Relaxed structures from a DFT study of HI adsorbed on Al/Rh-terminated RhAl(110)

They can include metastable forms and reference structures, such as a clean host or a free molecule. Learned potentials proposed many of the starting structures, and made any amorphous part.

A slab (Al32HIRh32), relaxed in rev-vdW-DF2 with the first 32 atoms held:
66
Lattice="10.3569 0 0 -3.4523 9.7646 0 0 0 22.5" pbc="T T F"
Rh 0.863 1.221 6
Al 3.452 1.221 6
Rh 6.042 1.221 6
Al 8.631 1.221 6
Al 0 3.662 6
Rh 2.589 3.662 6
Al 5.178 3.662 6
Rh 7.768 3.662 6
Rh -0.863 6.103 6
Al 1.726 6.103 6
Rh 4.315 6.103 6
Al 6.905 6.103 6
Al -1.726 8.544 6
Rh 0.863 8.544 6
Al 3.452 8.544 6
Rh 6.042 8.544 6
Al 0 0 8.114
Rh 2.589 0 8.114
Al 5.178 0 8.114
Rh 7.768 0 8.114
Rh -0.863 2.441 8.114
Al 1.726 2.441 8.114
Rh 4.315 2.441 8.114
Al 6.905 2.441 8.114
Al -1.726 4.882 8.114
Rh 0.863 4.882 8.114
Al 3.452 4.882 8.114
Rh 6.042 4.882 8.114
Rh -2.589 7.324 8.114
Al 0 7.324 8.114
Rh 2.589 7.324 8.114
Al 5.179 7.324 8.114
Rh 0.863 1.22 10.183
Al 3.447 1.214 10.25
Rh 6.039 1.22 10.184
Al 8.633 1.222 10.244
Al 0 3.659 10.244
Rh 2.589 3.659 10.184
Rh 7.742 3.68 10.202
Rh -0.862 6.105 10.183
Al 1.727 6.105 10.244
Rh 4.341 6.085 10.203
Rh 0.863 8.544 10.183
Al 3.45 8.544 10.244
Rh 6.043 8.546 10.183
Al 5.174 3.656 10.264
Al 6.909 6.108 10.268
Al -1.723 8.548 10.251
Rh 9.49 2.443 12.243
Rh 2.592 7.321 12.243
Rh 7.767 0.002 12.252
Rh 4.305 2.427 12.255
Rh 0.865 4.882 12.252
Rh -2.581 7.334 12.263
Rh -0.865 9.762 12.261
Al 1.714 2.429 12.449
Al 6.913 2.412 12.392
Al -1.689 4.885 12.386
Al 3.422 4.881 12.392
Rh 6.037 4.877 12.369
Al 5.169 7.359 12.386
Al 1.718 9.749 12.449
Al 0.006 0.013 12.456
Al 0.01 7.333 12.456
I 6.165 5.055 15.079
H 5.268 3.772 15.619

A slab (Al32HIRh32), relaxed in rev-vdW-DF2 with the first 32 atoms held:
66
Lattice="10.3569 0 0 -3.4523 9.7646 0 0 0 22.5" pbc="T T F"
Rh 0.863 1.221 6
Al 3.452 1.221 6
Rh 6.042 1.221 6
Al 8.631 1.221 6
Al 0 3.662 6
Rh 2.589 3.662 6
Al 5.178 3.662 6
Rh 7.768 3.662 6
Rh -0.863 6.103 6
Al 1.726 6.103 6
Rh 4.315 6.103 6
Al 6.905 6.103 6
Al -1.726 8.544 6
Rh 0.863 8.544 6
Al 3.452 8.544 6
Rh 6.042 8.544 6
Al 0 0 8.114
Rh 2.589 0 8.114
Al 5.178 0 8.114
Rh 7.768 0 8.114
Rh -0.863 2.441 8.114
Al 1.726 2.441 8.114
Rh 4.315 2.441 8.114
Al 6.905 2.441 8.114
Al -1.726 4.882 8.114
Rh 0.863 4.882 8.114
Al 3.452 4.882 8.114
Rh 6.042 4.882 8.114
Rh -2.589 7.324 8.114
Al 0 7.324 8.114
Rh 2.589 7.324 8.114
Al 5.179 7.324 8.114
Rh 0.867 1.22 10.182
Rh 6.033 1.222 10.192
Al 8.638 1.216 10.241
Al 0.003 3.666 10.248
Rh 2.595 3.658 10.197
Al 5.184 3.658 10.247
Rh 7.764 3.67 10.193
Rh -0.865 6.101 10.193
Al 1.718 6.109 10.238
Rh 4.321 6.099 10.197
Al -1.729 8.546 10.246
Rh 0.864 8.546 10.193
Al 3.45 8.54 10.248
Rh 6.043 8.541 10.182
Al 3.453 1.219 10.262
Al 6.906 6.102 10.262
Rh -0.843 2.445 12.247
Rh 4.318 9.744 12.247
Rh 2.581 0.004 12.258
Rh 4.365 2.452 12.302
Rh 6.048 4.831 12.302
Rh 0.873 4.925 12.289
Rh 2.552 7.3 12.289
Rh 7.761 7.33 12.258
Al 10.354 0.002 12.431
Al 6.97 2.395 12.392
Al 1.73 2.45 12.415
Al 3.441 4.89 12.361
Al -0.033 7.347 12.424
Al 5.171 7.316 12.415
Al -1.716 4.882 12.453
Al 1.73 9.755 12.453
H 2.046 5.877 13.363
I 4.913 3.85 14.657

A slab (Al32HIRh32), relaxed in rev-vdW-DF2 with the first 32 atoms held:
66
Lattice="10.3569 0 0 -3.4523 9.7646 0 0 0 22.5" pbc="T T F"
Rh 0.863 1.221 6
Al 3.452 1.221 6
Rh 6.042 1.221 6
Al 8.631 1.221 6
Al 0 3.662 6
Rh 2.589 3.662 6
Al 5.178 3.662 6
Rh 7.768 3.662 6
Rh -0.863 6.103 6
Al 1.726 6.103 6
Rh 4.315 6.103 6
Al 6.905 6.103 6
Al -1.726 8.544 6
Rh 0.863 8.544 6
Al 3.452 8.544 6
Rh 6.042 8.544 6
Al 0 0 8.114
Rh 2.589 0 8.114
Al 5.178 0 8.114
Rh 7.768 0 8.114
Rh -0.863 2.441 8.114
Al 1.726 2.441 8.114
Rh 4.315 2.441 8.114
Al 6.905 2.441 8.114
Al -1.726 4.882 8.114
Rh 0.863 4.882 8.114
Al 3.452 4.882 8.114
Rh 6.042 4.882 8.114
Rh -2.589 7.324 8.114
Al 0 7.324 8.114
Rh 2.589 7.324 8.114
Al 5.179 7.324 8.114
Rh 0.837 1.239 10.203
Al 3.453 1.218 10.246
Rh 6.041 1.219 10.184
Rh 7.793 3.644 10.2
Rh 2.59 3.663 10.185
Al 5.178 3.665 10.246
Rh -0.862 6.103 10.184
Al 1.731 6.11 10.249
Rh 4.316 6.102 10.184
Al 6.901 6.102 10.246
Al -1.723 8.544 10.246
Rh 0.862 8.545 10.184
Al 3.447 8.537 10.249
Rh 6.041 8.543 10.185
Al 8.626 1.214 10.263
Al 0.005 3.668 10.263
Rh 2.588 0.001 12.249
Rh 6.047 4.878 12.248
Rh 4.318 2.441 12.255
Rh 0.876 4.901 12.252
Rh -2.588 7.321 12.255
Rh 2.59 7.323 12.262
Rh 4.302 9.746 12.252
Rh -0.855 2.435 12.359
Al 1.765 2.442 12.383
Al 6.874 2.443 12.378
Al 8.619 4.91 12.379
Al -3.44 9.728 12.383
Al 3.468 4.895 12.455
Al 0.008 7.339 12.452
Al 5.172 7.305 12.455
Al 1.714 9.752 12.452
I -0.836 2.418 15.074
H 8.202 3.33 15.488

A slab (Al32HIRh32), relaxed in rev-vdW-DF2 with the first 32 atoms held:
66
Lattice="10.3569 0 0 -3.4523 9.7646 0 0 0 22.5" pbc="T T F"
Rh 0.863 1.221 6
Al 3.452 1.221 6
Rh 6.042 1.221 6
Al 8.631 1.221 6
Al 0 3.662 6
Rh 2.589 3.662 6
Al 5.178 3.662 6
Rh 7.768 3.662 6
Rh -0.863 6.103 6
Al 1.726 6.103 6
Rh 4.315 6.103 6
Al 6.905 6.103 6
Al -1.726 8.544 6
Rh 0.863 8.544 6
Al 3.452 8.544 6
Rh 6.042 8.544 6
Al 0 0 8.114
Rh 2.589 0 8.114
Al 5.178 0 8.114
Rh 7.768 0 8.114
Rh -0.863 2.441 8.114
Al 1.726 2.441 8.114
Rh 4.315 2.441 8.114
Al 6.905 2.441 8.114
Al -1.726 4.882 8.114
Rh 0.863 4.882 8.114
Al 3.452 4.882 8.114
Rh 6.042 4.882 8.114
Rh -2.589 7.324 8.114
Al 0 7.324 8.114
Rh 2.589 7.324 8.114
Al 5.179 7.324 8.114
Rh 0.863 1.218 10.184
Rh 6.017 1.239 10.202
Al 8.632 1.218 10.244
Rh 2.615 3.644 10.203
Al 0.001 3.664 10.244
Rh 7.769 3.664 10.183
Rh -0.863 6.102 10.183
Al 1.724 6.102 10.244
Rh 4.317 6.105 10.183
Al -1.731 8.537 10.25
Rh 0.861 8.543 10.184
Al 3.455 8.545 10.244
Rh 6.042 8.544 10.183
Al 3.449 1.214 10.264
Al 5.183 3.667 10.268
Al 6.908 6.107 10.251
Rh 7.764 0.002 12.243
Rh 0.867 4.879 12.243
Rh -0.86 2.441 12.252
Rh 6.05 4.893 12.262
Rh 2.589 7.326 12.252
Rh 7.766 7.32 12.262
Rh -0.873 9.75 12.255
Al 1.697 2.439 12.392
Rh 4.314 2.436 12.369
Al 6.943 2.444 12.386
Al 3.443 4.918 12.385
Al -0.007 7.307 12.449
Al 1.735 9.735 12.393
Al 6.893 9.752 12.449
Al -1.715 4.892 12.456
Al 5.185 7.336 12.456
I 4.445 2.624 15.079
H 3.54 1.35 15.627
